Relaxed point defects in MgC2 (P42/mnm)

Each is one defect in a periodic cell, named by the atoms that it adds and removes. Nearby atoms may have rearranged, and its site needn't be the most stable one. Unless it was free, the lattice is the bulk crystal's, which may come from another functional.

Co in place of one C atom (C39CoMg20, charge -2, atomic moments summing to 0.8 μB), loosely relaxed in r2SCAN:
60
Lattice="0 0 -9.8691 3.9362 7.8724 -4.9345 7.8724 -3.9362 -4.9345" pbc="T T T"
Mg 9.635 1.889 -17.351
C 10.356 2.403 -14.954
C 5.47 5.548 -14.877
C 6.494 2.248 -14.774
Mg 8.167 3.682 -14.788
C 6.278 6.498 -14.777
C 9.474 1.55 -14.714
Mg 7.925 0.08 -14.537
Mg 10.084 2.089 -12.352
C 4.368 3.545 -12.412
C 8.503 3.619 -12.35
C 3.444 4.384 -12.387
Mg 6.235 6.183 -12.365
C 7.509 -3.492 -12.331
Mg 5.762 -2.184 -12.323
C 8.25 -0.47 -12.272
C 7.364 0.409 -12.255
C 3.658 0.49 -12.334
Mg 5.675 1.774 -12.334
C 7.623 4.504 -12.334
C 4.422 -0.491 -12.22
C 9.476 1.6 -9.991
Mg 7.746 0.208 -9.859
Mg 3.496 0.534 -9.903
C 5.416 1.649 -9.88
C 2.002 2.126 -9.935
C 6.346 2.485 -9.916
Mg 3.554 3.809 -9.914
C 5.307 5.324 -9.904
C 6.208 6.196 -9.938
C 5.688 -2.565 -9.829
C 6.477 -1.598 -9.768
C 10.413 2.414 -9.829
Mg 7.698 4.219 -9.845
Mg 0.287 -0.083 -9.704
C 7.75 0.676 -7.654
Mg 1.906 1.928 -7.667
C 4.074 7.226 -7.628
Mg 5.524 5.625 -7.479
Mg 5.927 -2.024 -7.426
C 4.486 -0.387 -7.355
C 0.637 -0.301 -7.397
C 3.568 0.467 -7.358
Mg 5.9 1.782 -7.4
C 3.488 4.217 -7.417
C 7.324 4.404 -7.388
C 4.407 3.375 -7.337
C 8.32 3.653 -7.341
C 8.058 -3.437 -7.074
C 8.01 -0.416 -7.05
Co 8.099 -1.935 -6.068
C 6.546 -2.047 -5.112
Mg 4.032 -0.231 -4.854
Mg 0.128 -0.037 -4.918
C 5.641 1.333 -4.902
C 1.653 1.499 -4.875
C 2.432 2.471 -4.872
Mg 3.735 4.173 -4.941
C 5.325 -2.135 -4.746
Mg 2.28 2.163 -2.475

Co in place of one C atom (C39CoMg20, atomic moments summing to 0.8 μB), loosely relaxed in r2SCAN:
60
Lattice="0 0 -9.8691 3.9362 7.8724 -4.9345 7.8724 -3.9362 -4.9345" pbc="T T T"
Mg 9.597 1.858 -17.294
C 10.338 2.458 -14.901
C 5.425 5.529 -14.858
C 6.404 2.296 -14.786
Mg 8.048 3.753 -14.783
C 6.319 6.4 -14.811
C 9.406 1.642 -14.741
Mg 7.786 0.234 -14.568
Mg 4.176 7.653 -14.641
Mg 5.787 -2.211 -12.355
Mg 10.042 2.093 -12.352
C 4.353 3.553 -12.39
C 3.405 4.367 -12.353
Mg 6.12 6.06 -12.364
C 7.54 -3.473 -12.32
C 4.454 -0.504 -12.289
C 8.273 -0.411 -12.301
C 3.685 0.476 -12.343
C 7.38 0.461 -12.272
Mg 5.704 1.828 -12.341
C 8.508 3.638 -12.31
C 7.575 4.466 -12.317
C 4.557 7.532 -12.343
C 1.92 2.358 -9.951
Mg 4.182 -0.218 -9.895
Mg 7.704 0.21 -9.879
C 5.421 1.59 -9.891
C 9.383 1.6 -9.927
C 6.279 2.5 -9.9
Mg 3.671 3.834 -9.884
C 5.338 5.366 -9.889
C 6.251 6.225 -9.909
Mg 4.211 7.678 -9.875
C 5.494 -2.43 -9.831
C 6.306 -1.48 -9.773
C 10.346 2.387 -9.815
Mg 7.73 4.148 -9.84
C 7.661 0.613 -7.587
Mg 1.936 2.003 -7.609
C 4.089 7.286 -7.567
C 3.543 0.47 -7.474
Mg 5.894 -2.063 -7.354
C 4.427 -0.413 -7.366
Mg 5.864 1.833 -7.422
C 4.385 3.415 -7.362
C 8.324 3.639 -7.373
C 3.485 4.278 -7.412
C 7.341 4.408 -7.4
Mg 5.55 5.637 -7.448
C 8.069 -3.381 -7.022
C 7.996 -0.473 -7.034
Co 8.303 -1.928 -5.939
C 6.624 -2.042 -5.099
Mg 4.068 -0.263 -4.88
C 5.6 1.338 -4.945
C 1.599 1.501 -4.885
C 2.369 2.481 -4.903
Mg 3.681 4.177 -4.945
C 5.396 -2.181 -4.82
Mg 2.317 2.135 -2.586

Co in place of one C atom (C39CoMg20, charge +2, atomic moments summing to 0.7 μB), loosely relaxed in r2SCAN:
60
Lattice="0 0 -9.8691 3.9362 7.8724 -4.9345 7.8724 -3.9362 -4.9345" pbc="T T T"
Mg 9.63 1.861 -17.274
C 10.359 2.465 -14.855
C 5.435 5.496 -14.857
C 6.364 2.349 -14.799
Mg 7.993 3.808 -14.801
C 6.328 6.371 -14.828
C 9.4 1.674 -14.748
Mg 7.71 0.371 -14.572
Mg 4.125 7.505 -14.633
C 3.705 0.437 -12.364
C 4.326 3.52 -12.362
Mg 6.143 6.069 -12.364
C 4.561 7.521 -12.362
C 7.55 -3.476 -12.346
Mg 5.79 -2.244 -12.287
C 4.49 -0.53 -12.33
C 8.283 -0.418 -12.34
C 7.405 0.47 -12.303
Mg 5.715 1.839 -12.336
Mg 9.953 2.027 -12.33
C 8.5 3.628 -12.295
C 3.381 4.339 -12.323
C 7.565 4.454 -12.312
C 1.95 2.468 -10.073
Mg 4.188 -0.25 -9.93
Mg 7.593 0.274 -9.912
C 9.323 1.544 -9.894
C 5.399 1.578 -9.905
C 6.248 2.497 -9.901
Mg 3.788 3.965 -9.892
C 5.402 5.437 -9.87
C 6.316 6.289 -9.889
Mg 4.23 7.65 -9.888
C 5.497 -2.428 -9.823
C 6.309 -1.48 -9.761
C 10.305 2.307 -9.802
Mg 7.725 4.123 -9.847
C 7.575 0.546 -7.556
C 3.505 0.495 -7.515
Mg 5.814 1.855 -7.451
C 4.116 7.321 -7.482
Mg 5.748 -2.106 -7.409
C 4.377 -0.395 -7.392
C 4.349 3.426 -7.424
C 8.34 3.605 -7.4
C 3.449 4.291 -7.449
C 7.366 4.386 -7.427
Mg 5.586 5.612 -7.437
Mg 1.9 1.966 -7.253
C 8.051 -0.438 -6.944
Co 8.411 -1.874 -5.87
C 6.686 -2.022 -5.14
C 5.566 1.386 -4.968
Mg 3.707 4.146 -4.956
C 5.465 -2.206 -4.9
Mg 4.09 -0.231 -4.891
C 1.585 1.49 -4.887
C 2.379 2.452 -4.937
Mg 2.376 2.095 -2.708
C 0.342 0.56 -1.985

Fe in place of one C atom (C39FeMg20, charge -2, atomic moments summing to 1.9 μB), loosely relaxed in r2SCAN:
60
Lattice="0 0 -9.8691 3.9362 7.8724 -4.9345 7.8724 -3.9362 -4.9345" pbc="T T T"
Mg 9.661 1.8 -17.317
C 9.471 1.661 -14.776
C 6.336 2.365 -14.776
Mg 8.048 3.724 -14.765
C 5.612 5.45 -14.754
C 6.366 6.449 -14.781
Mg 8.274 -0.142 -14.722
C 10.37 2.527 -14.745
Mg 4.171 7.377 -14.52
Mg 5.759 -2.149 -12.392
C 8.304 -0.456 -12.353
C 7.409 0.41 -12.371
C 3.778 0.608 -12.405
C 4.489 3.617 -12.374
C 7.497 -3.455 -12.308
C 4.441 -0.445 -12.307
Mg 5.832 1.875 -12.346
C 8.283 3.479 -12.268
C 3.598 4.489 -12.321
Mg 10.116 2.286 -12.243
C 7.463 4.416 -12.247
Mg 5.965 5.953 -12.192
C 4.475 7.511 -12.248
Mg 3.433 0.542 -10.056
C 2.059 2.273 -10.008
Mg 7.729 0.083 -9.93
C 9.312 1.523 -9.918
C 5.401 1.599 -9.866
C 5.511 -2.496 -9.792
C 6.383 -1.606 -9.834
C 10.321 2.24 -9.787
C 6.318 2.453 -9.828
Mg 3.756 3.743 -9.811
Mg 7.711 4.163 -9.767
C 5.365 5.328 -9.825
C 6.225 6.237 -9.785
Mg 7.781 -3.652 -9.657
Mg 1.826 1.864 -7.79
C 8.445 -0.242 -7.525
C 7.445 0.513 -7.466
C 3.474 0.438 -7.445
Mg 5.615 1.67 -7.423
C 4.424 3.534 -7.364
C 8.358 3.571 -7.363
C 3.696 4.554 -7.363
Mg 5.865 5.967 -7.365
C 7.348 -3.621 -7.311
Mg 5.694 -2.202 -7.33
C 4.338 -0.461 -7.344
C 7.479 4.457 -7.345
Fe 8.369 -2.413 -5.947
C 6.648 -2.014 -5.206
C 5.491 1.449 -4.979
Mg 4.233 3.743 -4.983
Mg 3.979 -0.167 -4.881
C 1.65 1.534 -4.886
C 2.576 2.366 -4.93
C 5.424 -2.158 -4.839
Mg 2.385 2.356 -2.528
C 0.726 -0.059 -2.214

Fe in place of one C atom (C39FeMg20), loosely relaxed in r2SCAN:
60
Lattice="0 0 -9.8691 3.9362 7.8724 -4.9345 7.8724 -3.9362 -4.9345" pbc="T T T"
Mg 9.75 1.918 -17.229
Mg 8.315 -0.391 -14.957
C 5.654 6.85 -15.03
C 9.623 1.359 -14.827
C 10.406 2.331 -14.764
Mg 7.532 4.237 -14.75
C 6.257 2.474 -14.747
C 5.664 5.619 -14.705
C 8.425 -0.459 -12.459
C 4.297 -0.182 -12.41
Mg 9.696 1.854 -12.352
C 8.427 3.636 -12.36
C 3.612 4.426 -12.395
C 7.412 -3.38 -12.303
Mg 5.678 -1.984 -12.272
C 7.558 0.432 -12.332
Mg 5.761 1.679 -12.286
C 4.389 3.446 -12.322
C 7.491 4.464 -12.318
Mg 5.737 5.802 -12.345
C 4.355 7.538 -12.264
C 3.208 0.228 -11.897
Fe 1.816 0.705 -10.785
C 2.348 2.093 -9.97
C 6.294 -1.49 -9.867
Mg 8.096 -0.264 -9.95
C 9.301 1.51 -9.906
C 5.457 5.396 -9.881
C 6.323 6.3 -9.878
C 5.234 -2.151 -9.842
C 5.471 1.607 -9.821
C 6.329 2.511 -9.84
C 10.002 2.532 -9.794
Mg 3.929 3.769 -9.762
Mg 7.9 3.965 -9.834
Mg 4.236 7.643 -9.801
Mg 4.086 -0.032 -9.749
Mg 11.349 4.152 -9.709
Mg 1.86 1.749 -7.677
C 8.437 -0.17 -7.506
C 4.396 7.518 -7.496
Mg 5.843 -2.108 -7.365
C 3.534 0.421 -7.433
C 7.414 0.529 -7.387
Mg 5.705 1.812 -7.364
C 4.428 3.575 -7.351
Mg 5.714 5.791 -7.412
C 4.425 -0.448 -7.345
C 8.366 3.616 -7.301
C 3.566 4.477 -7.292
C 7.477 4.495 -7.347
C 7.694 -3.272 -7.103
C 5.437 -2.267 -4.856
C 6.415 -1.487 -4.907
Mg 4.076 -0.168 -4.871
C 1.61 1.543 -4.95
C 5.432 1.538 -4.922
C 2.484 2.44 -4.944
Mg 4.235 3.822 -4.949
Mg 2.232 2.42 -2.678

Fe in place of one C atom (C39FeMg20, charge +2), loosely relaxed in r2SCAN:
60
Lattice="0 0 -9.8691 3.9362 7.8724 -4.9345 7.8724 -3.9362 -4.9345" pbc="T T T"
Mg 9.722 1.933 -17.238
Fe 8.421 -1.857 -15.719
C 5.43 5.48 -14.86
C 6.319 2.382 -14.788
C 10.35 2.476 -14.842
Mg 7.973 3.814 -14.8
C 6.322 6.355 -14.827
C 9.353 1.734 -14.743
Mg 7.674 0.411 -14.566
Mg 4.159 7.523 -14.617
C 3.709 0.435 -12.401
Mg 5.686 1.82 -12.353
Mg 10.051 2.113 -12.367
C 4.314 3.507 -12.357
Mg 6.112 6.028 -12.357
C 7.512 -3.525 -12.305
Mg 5.798 -2.234 -12.25
C 4.482 -0.542 -12.341
C 8.244 -0.424 -12.33
C 7.381 0.477 -12.3
C 8.553 3.676 -12.287
C 3.385 4.34 -12.306
C 7.575 4.451 -12.315
C 4.519 7.468 -12.339
C 1.915 2.225 -9.98
Mg 4.139 -0.214 -9.94
Mg 7.628 0.255 -9.918
C 5.341 1.632 -9.912
C 9.319 1.584 -9.897
C 6.244 2.501 -9.916
Mg 3.932 3.816 -9.904
Mg 7.825 4.051 -9.857
C 5.425 5.409 -9.887
C 6.322 6.279 -9.892
Mg 4.261 7.615 -9.871
C 5.457 -2.397 -9.825
C 6.268 -1.447 -9.771
C 10.309 2.341 -9.824
C 7.52 0.496 -7.6
C 3.457 0.494 -7.502
C 3.458 4.308 -7.474
C 4.173 7.374 -7.504
Mg 5.717 -2.054 -7.425
C 4.347 -0.377 -7.389
Mg 5.776 1.814 -7.441
C 4.33 3.414 -7.447
C 8.327 3.576 -7.414
C 7.374 4.382 -7.431
Mg 5.606 5.625 -7.448
Mg 1.851 1.952 -7.304
C 8.085 -0.395 -6.918
C 6.741 -1.998 -5.037
C 5.536 1.408 -4.974
C 2.328 2.492 -4.961
Mg 3.692 4.156 -4.975
C 5.499 -2.181 -4.908
Mg 4.116 -0.265 -4.903
C 1.55 1.517 -4.922
Mg 2.363 2.093 -2.736
C 0.493 0.553 -1.938

Fe in place of one C atom (C39FeMg20, charge +4, atomic moments summing to 1.7 μB), loosely relaxed in r2SCAN:
60
Lattice="0 0 -9.8691 3.9362 7.8724 -4.9345 7.8724 -3.9362 -4.9345" pbc="T T T"
Mg 9.934 2.088 -17.221
C 5.482 5.444 -14.876
C 6.353 6.342 -14.866
C 6.326 2.425 -14.813
C 10.381 2.408 -14.786
Mg 7.947 3.855 -14.784
C 9.388 1.657 -14.713
Mg 7.586 0.506 -14.566
Mg 4.155 7.369 -14.624
C 4.51 -0.555 -12.394
C 3.751 0.434 -12.377
Mg 6.168 6.084 -12.389
C 4.47 7.411 -12.371
C 7.455 -3.589 -12.328
C 8.294 -0.405 -12.322
C 7.427 0.496 -12.309
Mg 5.716 1.85 -12.319
Mg 9.625 1.777 -12.255
C 4.325 3.497 -12.33
C 8.45 3.575 -12.27
C 3.397 4.331 -12.257
C 7.538 4.425 -12.347
Mg 5.734 -2.304 -12.227
Mg 4.167 -0.233 -9.948
Mg 7.493 0.318 -9.927
C 5.373 1.579 -9.91
C 1.761 2.274 -9.911
C 6.235 2.487 -9.909
Mg 3.817 4.119 -9.897
Mg 7.679 4.127 -9.876
C 5.497 5.462 -9.897
C 6.407 6.316 -9.914
Mg 4.244 7.597 -9.945
C 5.497 -2.429 -9.823
C 9.305 1.456 -9.803
C 10.301 2.206 -9.84
C 6.306 -1.478 -9.741
Mg 5.571 -2.133 -7.455
C 3.457 0.507 -7.546
C 7.493 0.542 -7.507
Mg 5.934 2.079 -7.502
C 4.32 3.493 -7.489
C 3.394 4.332 -7.467
Mg 5.672 5.606 -7.472
C 4.395 7.407 -7.53
C 4.309 -0.396 -7.396
C 8.33 3.507 -7.383
C 7.373 4.305 -7.447
Mg 2.02 2.09 -7.263
C 8.165 -0.36 -6.948
Fe 8.332 -1.824 -5.879
C 6.705 -1.968 -5.012
Mg 3.852 0.099 -4.975
C 5.504 1.485 -5.016
C 2.466 2.365 -4.957
Mg 3.782 4.092 -4.96
C 5.525 -2.395 -4.914
C 1.643 1.425 -4.93
Mg 2.456 2.115 -2.741
C 0.572 0.579 -1.916

Fe in place of one C atom (C39FeMg20, charge -4, atomic moments summing to 1.9 μB), loosely relaxed in r2SCAN:
60
Lattice="0 0 -9.8691 3.9362 7.8724 -4.9345 7.8724 -3.9362 -4.9345" pbc="T T T"
Mg 9.666 1.843 -17.245
Mg 8.328 -0.159 -14.834
C 9.478 1.645 -14.821
C 6.359 2.361 -14.752
C 6.454 6.379 -14.762
C 10.317 2.57 -14.739
Mg 7.775 4.034 -14.714
C 5.641 5.405 -14.706
Mg 4.209 7.157 -14.535
Mg 5.685 -2.202 -12.35
C 8.381 -0.411 -12.401
C 7.507 0.488 -12.366
C 3.674 0.562 -12.422
C 4.469 3.573 -12.398
C 3.587 4.481 -12.358
C 4.47 -0.405 -12.324
Mg 5.771 1.794 -12.303
Mg 9.679 1.837 -12.348
C 8.353 3.549 -12.292
C 4.448 7.47 -12.303
C 7.477 -3.471 -12.242
C 7.464 4.428 -12.247
Mg 5.725 5.699 -12.16
Mg 3.46 0.514 -10.043
C 2.114 2.285 -10.037
C 5.449 -2.372 -9.856
C 6.373 -1.532 -9.88
Mg 8.144 -0.292 -9.937
C 9.243 1.541 -9.91
C 5.362 1.718 -9.884
C 10.119 2.417 -9.751
C 6.309 2.539 -9.826
Mg 3.804 3.721 -9.792
Mg 8.048 3.916 -9.826
C 5.32 5.417 -9.818
C 6.217 6.292 -9.799
Mg 7.681 -3.599 -9.676
Mg 1.726 1.764 -7.905
C 8.438 -0.218 -7.526
C 3.496 0.504 -7.481
C 7.525 -3.379 -7.426
Mg 6.026 -1.839 -7.367
C 7.445 0.553 -7.436
Mg 5.666 1.764 -7.437
Mg 5.766 5.876 -7.39
C 4.421 -0.33 -7.339
C 4.445 3.596 -7.313
C 8.329 3.577 -7.344
C 3.609 4.529 -7.326
C 7.439 4.465 -7.336
Fe 8.421 -2.525 -5.801
C 6.733 -2.001 -5.149
Mg 4.106 -0.303 -4.899
C 5.484 1.457 -4.93
C 1.545 1.648 -4.902
C 2.494 2.461 -4.9
Mg 4.33 3.636 -4.941
C 5.492 -2.143 -4.831
Mg 2.364 2.357 -2.481
C 0.653 -0.182 -2.104

Fe in place of one C atom (C39FeMg20, charge -3, atomic moments summing to 2.1 μB), loosely relaxed in r2SCAN:
60
Lattice="0 0 -9.8691 3.9362 7.8724 -4.9345 7.8724 -3.9362 -4.9345" pbc="T T T"
Mg 9.542 1.763 -17.343
C 9.486 1.639 -14.788
C 6.35 2.371 -14.786
C 10.372 2.524 -14.814
Mg 8.095 3.697 -14.783
C 5.522 5.516 -14.752
C 6.313 6.49 -14.782
Mg 8.271 -0.099 -14.589
Mg 4.152 7.551 -14.571
Mg 5.816 -2.156 -12.353
C 3.749 0.534 -12.391
C 4.426 3.602 -12.384
C 11.3 4.137 -12.389
C 3.46 4.416 -12.36
C 7.556 -3.438 -12.279
C 4.487 -0.473 -12.285
C 8.294 -0.449 -12.315
C 7.395 0.421 -12.336
Mg 5.886 1.966 -12.329
Mg 10.056 2.182 -12.28
C 8.286 3.476 -12.331
C 7.415 4.376 -12.284
C 4.511 7.493 -12.273
Mg 5.736 5.723 -12.216
C 2.04 2.217 -9.98
Mg 7.74 0.122 -9.856
Mg 3.473 0.539 -9.939
C 5.399 1.645 -9.883
C 9.283 1.646 -9.932
C 6.327 2.486 -9.852
Mg 7.797 -3.669 -9.786
C 5.532 -2.49 -9.809
C 6.364 -1.56 -9.848
C 10.259 2.416 -9.819
Mg 3.724 3.787 -9.806
Mg 7.908 4.003 -9.784
C 5.349 5.384 -9.834
C 6.244 6.262 -9.776
Mg 1.929 1.944 -7.68
C 7.637 0.519 -7.575
Mg 5.802 -2.14 -7.386
C 4.427 -0.432 -7.351
C 3.559 0.47 -7.408
Mg 5.767 1.702 -7.435
C 4.387 3.452 -7.38
C 3.575 4.403 -7.39
Mg 6.23 6.265 -7.353
C 8.368 3.598 -7.35
C 7.494 4.493 -7.329
C 7.952 -0.639 -7.11
Fe 8.286 -2.128 -6.052
C 6.655 -2.201 -5.171
Mg 4.253 3.739 -5.024
Mg 4.13 -0.313 -4.929
C 5.51 1.439 -4.935
C 1.547 1.683 -4.866
C 2.477 2.514 -4.897
C 5.424 -2.182 -4.801
Mg 2.424 2.233 -2.542
C 0.699 -0.134 -2.276

Fe in place of one C atom (C39FeMg20, charge -1, atomic moments summing to 0.8 μB), loosely relaxed in r2SCAN:
60
Lattice="0 0 -9.8691 3.9362 7.8724 -4.9345 7.8724 -3.9362 -4.9345" pbc="T T T"
Mg 9.748 1.916 -17.23
Mg 8.376 -0.436 -14.957
C 5.639 6.845 -14.979
C 9.606 1.38 -14.827
C 10.405 2.341 -14.778
C 6.26 2.469 -14.758
Mg 7.513 4.248 -14.748
C 5.653 5.591 -14.696
C 8.436 -0.428 -12.414
C 4.323 -0.201 -12.43
Mg 9.695 1.849 -12.358
C 8.432 3.64 -12.358
C 3.625 4.434 -12.4
Mg 5.725 5.802 -12.363
C 7.417 -3.361 -12.295
Mg 5.669 -1.982 -12.267
C 7.548 0.446 -12.321
Mg 5.726 1.649 -12.302
C 4.407 3.458 -12.333
C 7.497 4.469 -12.307
C 4.347 7.547 -12.251
C 3.222 0.262 -11.965
Fe 1.786 0.642 -10.858
C 2.312 2.092 -9.967
C 6.286 -1.479 -9.854
Mg 8.118 -0.279 -9.943
C 9.293 1.526 -9.897
C 5.443 5.373 -9.885
C 6.317 6.269 -9.871
C 5.225 -2.139 -9.834
Mg 4.022 0.006 -9.761
C 5.457 1.613 -9.817
C 6.324 2.509 -9.839
C 10.01 2.538 -9.79
Mg 3.876 3.748 -9.78
Mg 7.897 3.974 -9.836
Mg 4.254 7.64 -9.804
Mg 11.389 4.14 -9.692
Mg 1.895 1.784 -7.756
C 8.442 -0.159 -7.506
C 4.379 7.49 -7.52
Mg 5.846 -2.11 -7.371
C 3.518 0.396 -7.408
C 7.428 0.555 -7.386
Mg 5.686 1.793 -7.363
Mg 5.744 5.824 -7.358
C 4.433 -0.452 -7.34
C 4.431 3.573 -7.35
C 8.371 3.62 -7.313
C 3.57 4.476 -7.299
C 7.493 4.51 -7.342
C 7.684 -3.297 -7.124
C 5.46 -2.271 -4.868
C 6.439 -1.492 -4.912
Mg 4.073 -0.182 -4.852
C 5.424 1.541 -4.934
C 1.613 1.552 -4.935
C 2.488 2.445 -4.916
Mg 4.237 3.819 -4.947
Mg 2.261 2.445 -2.606

Fe in place of one C atom (C39FeMg20, charge +1, atomic moments summing to 0.6 μB), loosely relaxed in r2SCAN:
60
Lattice="0 0 -9.8691 3.9362 7.8724 -4.9345 7.8724 -3.9362 -4.9345" pbc="T T T"
Mg 9.583 1.827 -17.257
C 10.344 2.484 -14.872
C 5.419 5.507 -14.855
C 6.341 2.349 -14.783
Mg 8 3.795 -14.779
C 6.313 6.379 -14.819
C 9.357 1.732 -14.75
Mg 4.145 7.564 -14.627
Mg 7.736 0.347 -14.549
C 3.691 0.446 -12.382
Mg 5.688 1.825 -12.358
Mg 10.074 2.135 -12.379
C 4.314 3.524 -12.371
Mg 6.119 6.036 -12.36
C 7.536 -3.495 -12.319
Mg 5.79 -2.23 -12.292
C 4.464 -0.529 -12.306
C 8.246 -0.423 -12.317
C 7.372 0.467 -12.282
C 8.56 3.684 -12.29
C 3.365 4.337 -12.336
C 7.588 4.465 -12.315
C 4.55 7.506 -12.347
C 1.951 2.381 -10.028
Mg 4.156 -0.214 -9.909
Mg 7.654 0.233 -9.9
C 5.377 1.618 -9.911
C 9.328 1.596 -9.917
C 6.263 2.502 -9.916
Mg 3.879 3.76 -9.89
C 5.399 5.377 -9.896
C 6.293 6.252 -9.904
Mg 4.25 7.629 -9.881
C 5.464 -2.406 -9.834
C 6.279 -1.46 -9.77
C 10.31 2.361 -9.829
Mg 7.827 4.06 -9.849
C 7.582 0.533 -7.591
C 3.5 0.488 -7.5
Mg 5.595 5.641 -7.452
C 4.16 7.345 -7.549
Mg 5.845 -2.033 -7.387
C 4.389 -0.385 -7.369
Mg 5.833 1.843 -7.425
Mg 1.864 1.955 -7.381
C 4.355 3.424 -7.409
C 8.314 3.588 -7.395
C 3.473 4.307 -7.444
C 7.355 4.387 -7.409
C 7.998 -0.462 -6.932
Fe 8.393 -1.896 -5.856
C 6.687 -2.021 -5.099
C 5.563 1.37 -4.962
C 2.329 2.499 -4.953
Mg 3.681 4.169 -4.962
Mg 4.111 -0.289 -4.882
C 1.557 1.52 -4.921
C 5.456 -2.181 -4.844
Mg 2.329 2.087 -2.698
C 0.371 0.561 -1.988

Fe in place of one C atom (C39FeMg20, charge +3, atomic moments summing to 0.8 μB), loosely relaxed in r2SCAN:
60
Lattice="0 0 -9.8691 3.9362 7.8724 -4.9345 7.8724 -3.9362 -4.9345" pbc="T T T"
Mg 9.937 2.098 -17.259
Fe 8.398 -1.881 -15.624
C 5.509 5.416 -14.879
C 6.377 6.316 -14.859
C 9.357 1.676 -14.759
C 6.317 2.428 -14.796
C 10.362 2.414 -14.8
Mg 7.959 3.852 -14.753
Mg 4.185 7.332 -14.679
Mg 7.576 0.489 -14.625
C 4.498 -0.537 -12.371
C 3.737 0.451 -12.369
Mg 6.183 6.078 -12.385
C 4.471 7.405 -12.392
C 7.456 -3.596 -12.332
Mg 5.745 -2.281 -12.252
C 8.282 -0.381 -12.317
C 7.428 0.53 -12.321
Mg 5.701 1.848 -12.332
Mg 9.64 1.789 -12.277
C 4.31 3.5 -12.34
C 8.525 3.625 -12.265
C 3.375 4.326 -12.283
C 7.605 4.467 -12.322
C 1.927 2.339 -9.99
Mg 4.176 -0.233 -9.942
Mg 7.522 0.311 -9.867
C 5.398 1.582 -9.914
C 10.34 2.19 -9.86
C 6.253 2.496 -9.928
Mg 3.782 4.066 -9.911
Mg 7.687 4.156 -9.891
C 5.455 5.442 -9.91
C 6.359 6.305 -9.923
Mg 4.23 7.604 -9.883
C 5.505 -2.433 -9.845
C 6.306 -1.475 -9.785
C 9.317 1.48 -9.83
C 7.441 0.45 -7.515
C 3.431 0.5 -7.532
Mg 5.942 2.054 -7.493
C 4.325 3.473 -7.472
C 3.403 4.316 -7.476
C 7.356 4.304 -7.453
Mg 5.633 5.585 -7.483
C 4.391 7.408 -7.515
Mg 5.696 -2.03 -7.434
C 4.311 -0.377 -7.398
C 8.313 3.504 -7.398
Mg 1.947 2.055 -7.287
C 8.04 -0.471 -6.911
Mg 3.826 0.095 -4.953
C 5.481 1.502 -5.006
C 2.449 2.37 -4.951
C 5.509 -2.316 -4.893
C 6.703 -1.915 -4.936
C 1.622 1.434 -4.938
Mg 3.81 4.052 -4.947
Mg 2.372 2.101 -2.692
C 0.575 0.583 -1.905
